Relaxed structures from a DFT study of the etch step *MoOF3 + *F → MoOF4(g) (the Mo is an adatom, and takes F from the terrace) on Mo(110) with 3.6 F per nm² on its terrace

They can include metastable forms and reference structures, such as a clean host or a free molecule. Learned potentials proposed many of the starting structures, and made any amorphous part.

A slab (7 F, 65 Mo and 1 O atoms), relaxed in r2SCAN+rVV10 with the first 32 atoms held:
73
Lattice="10.8912 0 0 -3.6304 10.2683 0 0 0 22.5" pbc="T T F"
Mo 0.908 1.284 6
Mo 3.63 1.284 6
Mo 6.353 1.284 6
Mo 9.076 1.284 6
Mo 0 3.851 6
Mo 2.723 3.851 6
Mo 5.446 3.851 6
Mo 8.168 3.851 6
Mo -0.908 6.418 6
Mo 1.815 6.418 6
Mo 4.538 6.418 6
Mo 7.261 6.418 6
Mo -1.815 8.985 6
Mo 0.908 8.985 6
Mo 3.63 8.985 6
Mo 6.353 8.985 6
Mo 0 0 8.223
Mo 2.723 0 8.223
Mo 5.446 0 8.223
Mo 8.168 0 8.223
Mo -0.908 2.567 8.223
Mo 1.815 2.567 8.223
Mo 4.538 2.567 8.223
Mo 7.261 2.567 8.223
Mo -1.815 5.134 8.223
Mo 0.908 5.134 8.223
Mo 3.63 5.134 8.223
Mo 6.353 5.134 8.223
Mo -2.723 7.701 8.223
Mo 0 7.701 8.223
Mo 2.723 7.701 8.223
Mo 5.446 7.701 8.223
Mo 3.643 1.275 10.448
Mo 2.731 3.829 10.427
Mo 8.166 3.852 10.425
Mo 1.812 6.38 10.417
Mo 0.906 8.982 10.448
Mo 3.666 9.012 10.447
Mo 6.368 8.984 10.412
Mo 0.906 1.27 10.498
Mo 6.358 1.284 10.463
Mo 9.078 1.294 10.474
Mo -0.013 3.836 10.463
Mo 5.437 3.867 10.475
Mo -0.918 6.42 10.462
Mo 4.523 6.428 10.464
Mo 7.248 6.422 10.481
Mo -1.817 8.975 10.489
Mo 0.936 5.123 12.532
Mo 1.862 2.576 12.606
Mo 4.466 2.562 12.577
Mo 7.213 2.591 12.615
Mo 9.937 2.68 12.585
Mo 6.411 5.035 12.601
Mo -1.769 5.116 12.629
Mo 0.043 7.602 12.633
Mo 2.641 7.719 12.572
Mo 8.137 7.763 12.634
Mo -0.743 10.204 12.629
Mo 4.621 10.234 12.583
Mo 7.191 10.247 12.632
Mo 5.376 0.062 12.653
Mo 3.594 5.032 12.714
Mo 5.502 7.756 12.685
O 5.146 5.993 13.891
F 0.347 1.736 13.998
F 6.997 0.811 14.075
F -1.586 6.834 14.119
F -2.32 9.518 14.074
Mo 3.62 7.106 14.663
F 2.874 5.257 14.848
F 5.136 8.405 14.836
F 2.595 7.958 15.976

A slab (7 F, 65 Mo and 1 O atoms), relaxed in r2SCAN+rVV10 with the first 32 atoms held:
73
Lattice="10.8912 0 0 -3.6304 10.2683 0 0 0 22.5" pbc="T T F"
Mo 0.908 1.284 6
Mo 3.63 1.284 6
Mo 6.353 1.284 6
Mo 9.076 1.284 6
Mo 0 3.851 6
Mo 2.723 3.851 6
Mo 5.446 3.851 6
Mo 8.168 3.851 6
Mo -0.908 6.418 6
Mo 1.815 6.418 6
Mo 4.538 6.418 6
Mo 7.261 6.418 6
Mo -1.815 8.985 6
Mo 0.908 8.985 6
Mo 3.63 8.985 6
Mo 6.353 8.985 6
Mo 0 0 8.223
Mo 2.723 0 8.223
Mo 5.446 0 8.223
Mo 8.168 0 8.223
Mo -0.908 2.567 8.223
Mo 1.815 2.567 8.223
Mo 4.538 2.567 8.223
Mo 7.261 2.567 8.223
Mo -1.815 5.134 8.223
Mo 0.908 5.134 8.223
Mo 3.63 5.134 8.223
Mo 6.353 5.134 8.223
Mo -2.723 7.701 8.223
Mo 0 7.701 8.223
Mo 2.723 7.701 8.223
Mo 5.446 7.701 8.223
Mo 2.725 3.826 10.423
Mo 8.181 3.842 10.425
Mo 1.804 6.377 10.421
Mo 3.665 9.009 10.421
Mo 6.377 8.991 10.423
Mo 0.902 1.288 10.46
Mo 3.657 1.271 10.468
Mo 6.36 1.286 10.465
Mo 9.085 1.299 10.476
Mo -0.012 3.837 10.476
Mo 5.439 3.858 10.495
Mo -0.908 6.411 10.465
Mo 4.523 6.428 10.466
Mo 7.252 6.421 10.495
Mo -1.794 8.964 10.468
Mo 0.927 8.971 10.456
Mo 0.955 5.129 12.522
Mo 4.559 10.225 12.523
Mo 1.899 2.506 12.596
Mo 4.452 2.571 12.599
Mo 7.298 2.55 12.647
Mo 9.858 2.656 12.633
Mo -1.788 5.105 12.646
Mo 6.439 5.074 12.605
Mo 2.712 7.708 12.558
Mo 8.136 7.781 12.598
Mo -3.545 10.21 12.597
Mo -0.896 10.26 12.568
Mo 3.611 5.032 12.726
Mo 0.056 7.653 12.684
Mo 5.535 7.754 12.726
Mo 1.878 10.231 12.685
O 5.167 5.974 13.929
F 0.278 1.73 14.018
F 5.717 1.75 14.095
F -1.558 6.864 14.094
F 0.276 9.432 14.11
Mo 3.61 7.073 14.669
F 2.85 5.226 14.836
F 5.095 8.408 14.836
F 2.491 7.86 15.949

A slab (7 F, 65 Mo and 1 O atoms), relaxed in r2SCAN+rVV10 with the first 32 atoms held:
73
Lattice="10.8912 0 0 -3.6304 10.2683 0 0 0 22.5" pbc="T T F"
Mo 0.908 1.284 6
Mo 3.63 1.284 6
Mo 6.353 1.284 6
Mo 9.076 1.284 6
Mo 0 3.851 6
Mo 2.723 3.851 6
Mo 5.446 3.851 6
Mo 8.168 3.851 6
Mo -0.908 6.418 6
Mo 1.815 6.418 6
Mo 4.538 6.418 6
Mo 7.261 6.418 6
Mo -1.815 8.985 6
Mo 0.908 8.985 6
Mo 3.63 8.985 6
Mo 6.353 8.985 6
Mo 0 0 8.223
Mo 2.723 0 8.223
Mo 5.446 0 8.223
Mo 8.168 0 8.223
Mo -0.908 2.567 8.223
Mo 1.815 2.567 8.223
Mo 4.538 2.567 8.223
Mo 7.261 2.567 8.223
Mo -1.815 5.134 8.223
Mo 0.908 5.134 8.223
Mo 3.63 5.134 8.223
Mo 6.353 5.134 8.223
Mo -2.723 7.701 8.223
Mo 0 7.701 8.223
Mo 2.723 7.701 8.223
Mo 5.446 7.701 8.223
Mo 2.727 3.833 10.432
Mo 8.173 3.858 10.439
Mo -0.907 6.402 10.446
Mo 1.819 6.374 10.421
Mo 0.902 8.983 10.427
Mo 3.665 9.014 10.443
Mo 6.378 8.986 10.431
Mo 0.902 1.271 10.499
Mo 3.642 1.274 10.456
Mo 6.356 1.285 10.465
Mo 9.069 1.291 10.456
Mo -0.009 3.83 10.498
Mo 5.433 3.874 10.473
Mo 4.522 6.431 10.463
Mo 7.24 6.431 10.466
Mo -1.816 8.981 10.464
Mo 10.789 0.051 12.638
Mo 1.93 2.541 12.595
Mo 4.454 2.577 12.588
Mo 7.228 2.592 12.604
Mo 9.952 2.567 12.626
Mo 0.936 5.144 12.605
Mo 6.443 5.054 12.627
Mo 8.992 5.213 12.612
Mo -2.592 7.685 12.616
Mo 0.028 7.681 12.59
Mo 2.649 7.722 12.578
Mo -0.764 10.159 12.63
Mo 4.608 10.236 12.588
Mo 5.384 0.038 12.657
Mo 3.571 5.057 12.698
Mo 5.492 7.779 12.666
O 5.139 5.989 13.878
F 0.454 1.789 14.045
F -0.603 4.318 14.037
F 6.959 0.833 14.063
F -2.466 9.425 14.063
Mo 3.636 7.108 14.654
F 2.848 5.27 14.84
F 5.154 8.42 14.808
F 2.624 7.929 15.999

A molecule (4 F, 1 Mo and 1 O atoms), relaxed in r2SCAN+rVV10:
6
pbc="F F F"
Mo 0.028 -0.041 0.019
O 0.912 -1.308 0.608
F -1.228 -0.792 -1.098
F 0.889 0.487 -1.521
F -1.359 0.188 1.208
F 0.758 1.467 0.785

A slab (3 F and 64 Mo atoms), relaxed in r2SCAN+rVV10 with the first 32 atoms held:
67
Lattice="10.8912 0 0 -3.6304 10.2683 0 0 0 22.5" pbc="T T F"
Mo 0.908 1.284 6
Mo 3.63 1.284 6
Mo 6.353 1.284 6
Mo 9.076 1.284 6
Mo 0 3.851 6
Mo 2.723 3.851 6
Mo 5.446 3.851 6
Mo 8.168 3.851 6
Mo -0.908 6.418 6
Mo 1.815 6.418 6
Mo 4.538 6.418 6
Mo 7.261 6.418 6
Mo -1.815 8.985 6
Mo 0.908 8.985 6
Mo 3.63 8.985 6
Mo 6.353 8.985 6
Mo 0 0 8.223
Mo 2.723 0 8.223
Mo 5.446 0 8.223
Mo 8.168 0 8.223
Mo -0.908 2.567 8.223
Mo 1.815 2.567 8.223
Mo 4.538 2.567 8.223
Mo 7.261 2.567 8.223
Mo -1.815 5.134 8.223
Mo 0.908 5.134 8.223
Mo 3.63 5.134 8.223
Mo 6.353 5.134 8.223
Mo -2.723 7.701 8.223
Mo 0 7.701 8.223
Mo 2.723 7.701 8.223
Mo 5.446 7.701 8.223
Mo 9.073 1.281 10.435
Mo 2.735 3.847 10.45
Mo 1.832 6.412 10.44
Mo 7.261 6.413 10.433
Mo 0.914 8.98 10.443
Mo 3.635 8.99 10.45
Mo 0.903 1.275 10.493
Mo 3.641 1.276 10.451
Mo 6.356 1.288 10.455
Mo 0.002 3.838 10.487
Mo 5.448 3.854 10.454
Mo 8.177 3.852 10.454
Mo -0.905 6.404 10.457
Mo 4.544 6.42 10.458
Mo -1.82 8.983 10.469
Mo 6.36 8.979 10.456
Mo 10.797 0.052 12.64
Mo 1.949 2.514 12.618
Mo 7.284 2.545 12.571
Mo 4.513 2.571 12.599
Mo 0.966 5.127 12.618
Mo 3.616 5.125 12.586
Mo 6.375 5.121 12.58
Mo 9.012 5.224 12.606
Mo -2.657 7.662 12.619
Mo 0.083 7.672 12.562
Mo 2.74 7.687 12.587
Mo 5.436 7.694 12.564
Mo -0.808 10.171 12.624
Mo 1.801 10.264 12.587
Mo 4.557 10.253 12.581
Mo 9.933 2.547 12.652
F -0.58 4.319 14.034
F 0.443 1.818 14.089
F -2.425 9.422 14.058

A slab (7 F, 65 Mo and 1 O atoms), relaxed in r2SCAN+rVV10 with the first 32 atoms held:
73
Lattice="10.8912 0 0 -3.6304 10.2683 0 0 0 22.5" pbc="T T F"
Mo 0.908 1.284 6
Mo 3.63 1.284 6
Mo 6.353 1.284 6
Mo 9.076 1.284 6
Mo 0 3.851 6
Mo 2.723 3.851 6
Mo 5.446 3.851 6
Mo 8.168 3.851 6
Mo -0.908 6.418 6
Mo 1.815 6.418 6
Mo 4.538 6.418 6
Mo 7.261 6.418 6
Mo -1.815 8.985 6
Mo 0.908 8.985 6
Mo 3.63 8.985 6
Mo 6.353 8.985 6
Mo 0 0 8.223
Mo 2.723 0 8.223
Mo 5.446 0 8.223
Mo 8.168 0 8.223
Mo -0.908 2.567 8.223
Mo 1.815 2.567 8.223
Mo 4.538 2.567 8.223
Mo 7.261 2.567 8.223
Mo -1.815 5.134 8.223
Mo 0.908 5.134 8.223
Mo 3.63 5.134 8.223
Mo 6.353 5.134 8.223
Mo -2.723 7.701 8.223
Mo 0 7.701 8.223
Mo 2.723 7.701 8.223
Mo 5.446 7.701 8.223
Mo 0.93 1.246 10.42
Mo 6.35 1.286 10.443
Mo -0.01 3.806 10.403
Mo -0.899 6.418 10.426
Mo 3.655 8.998 10.441
Mo 3.625 1.289 10.479
Mo 9.074 1.26 10.463
Mo 2.711 3.851 10.459
Mo 5.434 3.875 10.482
Mo 8.163 3.854 10.461
Mo 1.819 6.42 10.457
Mo 4.521 6.42 10.456
Mo 7.268 6.407 10.471
Mo -1.795 8.971 10.469
Mo 0.917 8.983 10.483
Mo 6.355 8.974 10.471
Mo -0.846 2.527 12.506
Mo 0.799 5.153 12.539
Mo 2.676 0.068 12.631
Mo 8.106 0.107 12.596
Mo 4.586 2.544 12.561
Mo 7.347 2.554 12.627
Mo -1.782 5.085 12.624
Mo 6.282 5.215 12.618
Mo -2.606 7.666 12.561
Mo 5.512 7.656 12.595
Mo 2.735 7.795 12.623
Mo -3.524 10.265 12.637
Mo 1.897 10.257 12.602
Mo 1.768 2.596 12.666
Mo 0.021 7.684 12.743
Mo 3.689 5.132 12.778
O 2.026 4.17 13.897
F 5.752 9.412 14.007
F 4.248 0.772 14.095
F 7.504 4.297 14.084
Mo 1.82 6.159 14.685
F 2.893 7.856 14.735
F 0.321 7.603 14.827
F 3.72 5.533 14.948
F 0.536 5.265 15.736

A slab (7 F, 65 Mo and 1 O atoms), relaxed in r2SCAN+rVV10 with the first 32 atoms held:
73
Lattice="10.8912 0 0 -3.6304 10.2683 0 0 0 22.5" pbc="T T F"
Mo 0.908 1.284 6
Mo 3.63 1.284 6
Mo 6.353 1.284 6
Mo 9.076 1.284 6
Mo 0 3.851 6
Mo 2.723 3.851 6
Mo 5.446 3.851 6
Mo 8.168 3.851 6
Mo -0.908 6.418 6
Mo 1.815 6.418 6
Mo 4.538 6.418 6
Mo 7.261 6.418 6
Mo -1.815 8.985 6
Mo 0.908 8.985 6
Mo 3.63 8.985 6
Mo 6.353 8.985 6
Mo 0 0 8.223
Mo 2.723 0 8.223
Mo 5.446 0 8.223
Mo 8.168 0 8.223
Mo -0.908 2.567 8.223
Mo 1.815 2.567 8.223
Mo 4.538 2.567 8.223
Mo 7.261 2.567 8.223
Mo -1.815 5.134 8.223
Mo 0.908 5.134 8.223
Mo 3.63 5.134 8.223
Mo 6.353 5.134 8.223
Mo -2.723 7.701 8.223
Mo 0 7.701 8.223
Mo 2.723 7.701 8.223
Mo 5.446 7.701 8.223
Mo 0.889 1.286 10.414
Mo 3.599 1.251 10.439
Mo 6.345 1.28 10.444
Mo 1.835 6.416 10.441
Mo 4.571 6.401 10.439
Mo 9.06 1.292 10.466
Mo 0.001 3.836 10.455
Mo 2.744 3.824 10.474
Mo 5.45 3.845 10.453
Mo 8.154 3.86 10.467
Mo -0.894 6.406 10.468
Mo 7.275 6.437 10.453
Mo -1.807 8.975 10.48
Mo 0.921 8.976 10.471
Mo 3.646 8.989 10.454
Mo 6.34 8.998 10.457
Mo 0.928 5.191 12.538
Mo 2.775 7.606 12.545
Mo 8.146 7.714 12.547
Mo 0.07 0.005 12.621
Mo 2.599 0.05 12.575
Mo 8.078 0.054 12.594
Mo 4.54 2.445 12.62
Mo -0.864 2.634 12.551
Mo -1.764 5.133 12.606
Mo 5.466 7.707 12.613
Mo 1.885 10.206 12.596
Mo 1.832 2.568 12.689
Mo 7.302 2.574 12.672
Mo 3.662 5.141 12.7
Mo 6.374 5.192 12.692
Mo 0.093 7.643 12.691
O 3.248 3.502 13.91
F 0.21 9.418 14.038
F -1.552 6.894 14.092
F 5.742 9.471 14.055
F 4.846 1.792 14.7
Mo 5.306 3.768 14.673
F 7.086 2.81 14.796
F 6.635 5.333 14.779
F 4.321 5.005 15.71

A slab (7 F, 65 Mo and 1 O atoms), relaxed in r2SCAN+rVV10 with the first 32 atoms held:
73
Lattice="10.8912 0 0 -3.6304 10.2683 0 0 0 22.5" pbc="T T F"
Mo 0.908 1.284 6
Mo 3.63 1.284 6
Mo 6.353 1.284 6
Mo 9.076 1.284 6
Mo 0 3.851 6
Mo 2.723 3.851 6
Mo 5.446 3.851 6
Mo 8.168 3.851 6
Mo -0.908 6.418 6
Mo 1.815 6.418 6
Mo 4.538 6.418 6
Mo 7.261 6.418 6
Mo -1.815 8.985 6
Mo 0.908 8.985 6
Mo 3.63 8.985 6
Mo 6.353 8.985 6
Mo 0 0 8.223
Mo 2.723 0 8.223
Mo 5.446 0 8.223
Mo 8.168 0 8.223
Mo -0.908 2.567 8.223
Mo 1.815 2.567 8.223
Mo 4.538 2.567 8.223
Mo 7.261 2.567 8.223
Mo -1.815 5.134 8.223
Mo 0.908 5.134 8.223
Mo 3.63 5.134 8.223
Mo 6.353 5.134 8.223
Mo -2.723 7.701 8.223
Mo 0 7.701 8.223
Mo 2.723 7.701 8.223
Mo 5.446 7.701 8.223
Mo 3.602 1.249 10.433
Mo 0.892 1.283 10.403
Mo 6.352 1.281 10.441
Mo 5.448 3.849 10.447
Mo 1.839 6.414 10.448
Mo 4.566 6.401 10.441
Mo 7.267 6.436 10.431
Mo 9.076 1.287 10.466
Mo 0.009 3.838 10.481
Mo 2.735 3.833 10.486
Mo 8.155 3.865 10.478
Mo -0.884 6.399 10.457
Mo -1.818 8.978 10.466
Mo 0.916 8.979 10.47
Mo 3.648 8.992 10.46
Mo 6.344 8.994 10.467
Mo -2.664 7.649 12.525
Mo 2.602 0.034 12.569
Mo 8.089 0.046 12.598
Mo 0.047 0.058 12.628
Mo 4.545 2.455 12.603
Mo -0.793 2.583 12.59
Mo 7.286 2.57 12.636
Mo 9.036 5.185 12.59
Mo 0.881 5.252 12.634
Mo 2.792 7.602 12.559
Mo 0.062 7.681 12.639
Mo 5.464 7.716 12.604
Mo 1.901 10.218 12.608
Mo 1.88 2.52 12.684
Mo 3.633 5.14 12.687
Mo 6.373 5.196 12.708
O 3.251 3.499 13.909
F 0.285 9.433 14.015
F -0.622 4.292 14.085
F 5.771 9.469 14.057
F 4.864 1.765 14.671
Mo 5.318 3.747 14.673
F 7.103 2.8 14.774
F 6.62 5.322 14.801
F 4.335 4.925 15.771
